Relaxed surfaces of Cu2AgSn (Fm-3m)

Miller indices refer to the conventional cell with roughly a = 6.3 Å. A slab's termination, or an adsorbate's site, needn't be the most stable one. Unless it was free, the lattice is the bulk crystal's, which may come from another functional.

A (110) slab (4 Ag, 8 Cu and 4 Sn atoms), relaxed in RPBE with the first 8 atoms held:
16
Lattice="4.5682 0 0 0 6.4604 0 0 0 21.2523" pbc="T T F"
Sn 2.284 0 9.484
Cu 0 1.615 9.484
Ag 2.284 3.23 9.484
Cu 0 4.845 9.484
Ag 0 0 11.768
Cu 2.284 1.615 11.768
Sn 0 3.23 11.768
Cu 2.284 4.845 11.768
Sn 0 3.23 7.049
Ag 0 0 7.163
Cu 2.284 1.637 7.302
Cu 2.284 4.824 7.302
Cu 0 1.593 13.95
Cu 0 4.867 13.95
Ag 2.284 3.23 14.09
Sn 2.284 0 14.203

A (110) slab (4 Ag, 8 Cu and 4 Sn atoms), relaxed in RPBE with the first 8 atoms held:
16
Lattice="4.5682 0 0 0 6.4604 0 0 0 21.2523" pbc="T T F"
Sn 0 3.23 5.799
Ag 0 0 5.913
Cu 2.284 1.637 6.052
Cu 2.284 4.824 6.052
Sn 2.284 0 8.234
Cu 0 1.615 8.234
Ag 2.284 3.23 8.234
Cu 0 4.845 8.234
Ag 0 0 10.353
Sn 0 3.23 10.553
Cu 2.284 1.463 10.743
Cu 2.284 4.997 10.743
Cu 0 1.43 12.611
Cu 0 5.031 12.611
Ag 2.284 3.23 12.847
Sn 2.284 0 13.191

A (110) slab with CO2H added as an adsorbate (8 Ag, 1 C, 16 Cu, 1 H, 2 O and 8 Sn atoms), relaxed in RPBE with the first 16 atoms held:
36
Lattice="4.5682 6.4604 0 -4.5682 6.4604 0 0 0 21.2523" pbc="T T F"
Sn 0 3.23 5.799
Sn 0 9.691 5.799
Ag 0 0 5.913
Ag 0 6.46 5.913
Cu -2.284 4.824 6.052
Cu 2.284 4.824 6.052
Cu -2.284 8.097 6.052
Cu 2.284 8.097 6.052
Cu 0 1.615 8.234
Ag -2.284 3.23 8.234
Ag 2.284 3.23 8.234
Cu 0 4.845 8.234
Sn -2.284 6.46 8.234
Sn 2.284 6.46 8.234
Cu 0 8.075 8.234
Cu 0 11.306 8.234
Ag 4.183 6.558 10.445
Cu -2.727 5.001 10.524
Ag -0.374 6.306 10.523
Cu 1.835 7.931 10.523
Sn -0.261 9.696 10.496
Sn -0.247 3.199 10.552
Cu 1.934 4.95 10.626
Cu -2.615 7.941 10.663
Cu 0.007 7.908 12.64
Ag 2.088 9.71 12.627
Cu 0.022 11.554 12.644
Cu 0.112 1.445 12.778
Ag -2.079 9.713 12.759
Cu 0.096 4.808 12.887
Sn -2.213 6.389 13.013
Sn 2.274 6.502 12.971
C 0.024 3.758 14.566
O 0.001 2.501 14.651
O 0.014 4.448 15.739
H -0.01 3.781 16.464

A (110) slab with CO2H added as an adsorbate (8 Ag, 1 C, 16 Cu, 1 H, 2 O and 8 Sn atoms), relaxed in RPBE with the first 16 atoms held:
36
Lattice="4.5682 6.4604 0 -4.5682 6.4604 0 0 0 21.2523" pbc="T T F"
Sn 0 3.23 5.799
Sn 0 9.691 5.799
Ag 0 0 5.913
Ag 0 6.46 5.913
Cu -2.284 4.824 6.052
Cu 2.284 4.824 6.052
Cu -2.284 8.097 6.052
Cu 2.284 8.097 6.052
Cu 0 1.615 8.234
Ag -2.284 3.23 8.234
Ag 2.284 3.23 8.234
Cu 0 4.845 8.234
Sn -2.284 6.46 8.234
Sn 2.284 6.46 8.234
Cu 0 8.075 8.234
Cu 0 11.306 8.234
Ag 4.185 6.554 10.444
Sn -0.251 3.198 10.546
Cu -2.721 4.995 10.526
Ag -0.371 6.312 10.523
Cu 1.841 7.936 10.534
Sn -0.263 9.693 10.502
Cu 1.932 4.942 10.622
Cu -2.617 7.945 10.664
Cu 0.004 7.908 12.649
Ag 2.079 9.713 12.642
Cu 0.015 11.55 12.645
Cu 0.107 1.445 12.773
Ag -2.081 9.713 12.769
Cu 0.092 4.795 12.88
Sn -2.221 6.389 13.009
Sn 2.268 6.491 12.967
O -0.028 2.487 14.621
C 0.009 3.738 14.563
H 0.028 5.312 15.626
O -0.004 4.35 15.783

A (110) slab with CO2H added as an adsorbate (8 Ag, 1 C, 16 Cu, 1 H, 2 O and 8 Sn atoms), relaxed in RPBE with the first 16 atoms held:
36
Lattice="4.5682 6.4604 0 -4.5682 6.4604 0 0 0 21.2523" pbc="T T F"
Sn 0 3.23 5.799
Sn 0 9.691 5.799
Ag 0 0 5.913
Ag 0 6.46 5.913
Cu -2.284 4.824 6.052
Cu 2.284 4.824 6.052
Cu -2.284 8.097 6.052
Cu 2.284 8.097 6.052
Cu 0 1.615 8.234
Ag -2.284 3.23 8.234
Ag 2.284 3.23 8.234
Cu 0 4.845 8.234
Sn -2.284 6.46 8.234
Sn 2.284 6.46 8.234
Cu 0 8.075 8.234
Cu 0 11.306 8.234
Ag 4.335 6.458 10.345
Sn -0.164 3.275 10.548
Ag -0.229 6.369 10.494
Sn -0.156 9.669 10.528
Cu -2.515 7.988 10.574
Cu -2.54 4.932 10.667
Cu 2.06 7.976 10.65
Cu 2.072 4.975 10.764
Cu 0.134 1.475 12.526
Cu 0.075 11.494 12.599
Cu 0.101 7.885 12.662
Ag -2.108 9.619 12.817
Ag 2.191 9.651 12.842
Cu 0.223 4.893 12.912
Sn -2.204 6.492 13.011
Sn 2.421 6.532 13.092
C -0.165 4.177 14.725
O -1.183 3.54 15.041
O 0.756 4.452 15.705
H 0.404 4.058 16.536

A (110) slab with CO2H added as an adsorbate (8 Ag, 1 C, 16 Cu, 1 H, 2 O and 8 Sn atoms), relaxed in RPBE with the first 16 atoms held:
36
Lattice="4.5682 6.4604 0 -4.5682 6.4604 0 0 0 21.2523" pbc="T T F"
Sn 0 3.23 5.799
Sn 0 9.691 5.799
Ag 0 0 5.913
Ag 0 6.46 5.913
Cu -2.284 4.824 6.052
Cu 2.284 4.824 6.052
Cu -2.284 8.097 6.052
Cu 2.284 8.097 6.052
Cu 0 1.615 8.234
Ag -2.284 3.23 8.234
Ag 2.284 3.23 8.234
Cu 0 4.845 8.234
Sn -2.284 6.46 8.234
Sn 2.284 6.46 8.234
Cu 0 8.075 8.234
Cu 0 11.306 8.234
Sn -0.267 3.23 10.515
Cu -2.768 5.016 10.514
Ag -0.395 6.299 10.523
Ag 4.173 6.622 10.523
Cu 1.8 7.905 10.514
Sn -0.261 9.691 10.478
Cu 1.948 4.954 10.646
Cu -2.62 7.967 10.646
Cu 0.025 7.886 12.631
Ag 2.109 9.691 12.61
Cu 0.025 11.496 12.631
Cu 0.125 1.779 12.811
Cu 0.125 4.681 12.811
Ag -2.038 9.691 12.774
Sn -2.265 6.423 12.977
Sn 2.303 6.498 12.977
O 0.002 2.085 14.832
O 0.002 4.375 14.832
C -0.032 3.23 15.381
H -0.1 3.23 16.489

A (110) slab with CO2H added as an adsorbate (8 Ag, 1 C, 16 Cu, 1 H, 2 O and 8 Sn atoms), relaxed in RPBE with the first 16 atoms held:
36
Lattice="4.5682 6.4604 0 -4.5682 6.4604 0 0 0 21.2523" pbc="T T F"
Sn 0 3.23 5.799
Sn 0 9.691 5.799
Ag 0 0 5.913
Ag 0 6.46 5.913
Cu -2.284 4.824 6.052
Cu 2.284 4.824 6.052
Cu -2.284 8.097 6.052
Cu 2.284 8.097 6.052
Cu 0 1.615 8.234
Ag -2.284 3.23 8.234
Ag 2.284 3.23 8.234
Cu 0 4.845 8.234
Sn -2.284 6.46 8.234
Sn 2.284 6.46 8.234
Cu 0 8.075 8.234
Cu 0 11.306 8.234
Ag -4.311 6.406 10.342
Sn 0.209 3.247 10.546
Ag 0.22 6.617 10.477
Cu -1.993 4.949 10.567
Cu 2.599 7.97 10.556
Sn 0.128 9.644 10.563
Cu 2.466 4.951 10.686
Cu -2.129 7.961 10.926
Cu -0.058 1.38 12.562
Cu -0.114 5.077 12.606
Cu -0.183 11.44 12.565
Ag -2.252 3.216 12.714
Cu -0.268 8.078 12.889
Ag 2.031 3.345 12.977
Sn 2.173 6.535 13.013
Sn -2.441 6.282 13.116
O -0.082 8.457 14.868
O -2.011 9.638 15.236
C -0.948 9.064 15.59
H -0.712 9.079 16.676

A (110) slab with CO2H added as an adsorbate (8 Ag, 1 C, 16 Cu, 1 H, 2 O and 8 Sn atoms), relaxed in RPBE with the first 16 atoms held:
36
Lattice="4.5682 6.4604 0 -4.5682 6.4604 0 0 0 21.2523" pbc="T T F"
Sn 0 3.23 5.799
Sn 0 9.691 5.799
Ag 0 0 5.913
Ag 0 6.46 5.913
Cu -2.284 4.824 6.052
Cu 2.284 4.824 6.052
Cu -2.284 8.097 6.052
Cu 2.284 8.097 6.052
Cu 0 1.615 8.234
Ag -2.284 3.23 8.234
Ag 2.284 3.23 8.234
Cu 0 4.845 8.234
Sn -2.284 6.46 8.234
Sn 2.284 6.46 8.234
Cu 0 8.075 8.234
Cu 0 11.306 8.234
Ag -4.56 6.467 10.344
Ag 0.008 6.454 10.344
Sn 0.006 3.23 10.48
Sn -0.042 9.691 10.575
Cu -2.258 4.92 10.768
Cu 2.311 8 10.768
Cu 2.264 4.93 10.866
Cu -2.304 7.991 10.866
Cu 0.017 1.475 12.596
Cu 0.017 4.986 12.596
Cu -0.052 7.751 12.641
Cu -0.052 11.63 12.641
Ag 1.883 9.691 12.924
Ag -1.983 9.691 13.051
Sn -2.309 6.407 13.169
Sn 2.26 6.514 13.169
O -0.276 3.23 14.146
C 0.438 3.23 15.232
O 1.685 3.23 15.291
H -0.135 3.23 16.185

A (110) slab (8 Ag, 16 Cu and 8 Sn atoms), relaxed in RPBE with the first 16 atoms held:
32
Lattice="4.5682 6.4604 0 -4.5682 6.4604 0 0 0 21.2523" pbc="T T F"
Sn 0 3.23 5.799
Sn 0 9.691 5.799
Ag 0 0 5.913
Ag 0 6.46 5.913
Cu -2.284 4.824 6.052
Cu 2.284 4.824 6.052
Cu -2.284 8.097 6.052
Cu 2.284 8.097 6.052
Cu 0 1.615 8.234
Ag -2.284 3.23 8.234
Ag 2.284 3.23 8.234
Cu 0 4.845 8.234
Sn -2.284 6.46 8.234
Sn 2.284 6.46 8.234
Cu 0 8.075 8.234
Cu 0 11.306 8.234
Ag -0.201 6.458 10.392
Ag 4.368 6.463 10.392
Sn -0.117 3.23 10.544
Sn -0.117 9.691 10.544
Cu -2.481 4.979 10.68
Cu 2.091 4.978 10.683
Cu -2.477 7.943 10.683
Cu 2.087 7.942 10.68
Cu 0.132 1.464 12.641
Cu 0.132 4.997 12.641
Cu 0.131 7.92 12.638
Cu 0.131 11.461 12.638
Ag -2.177 3.23 12.83
Ag -2.175 9.691 12.832
Sn -2.165 6.459 13.118
Sn 2.404 6.462 13.118
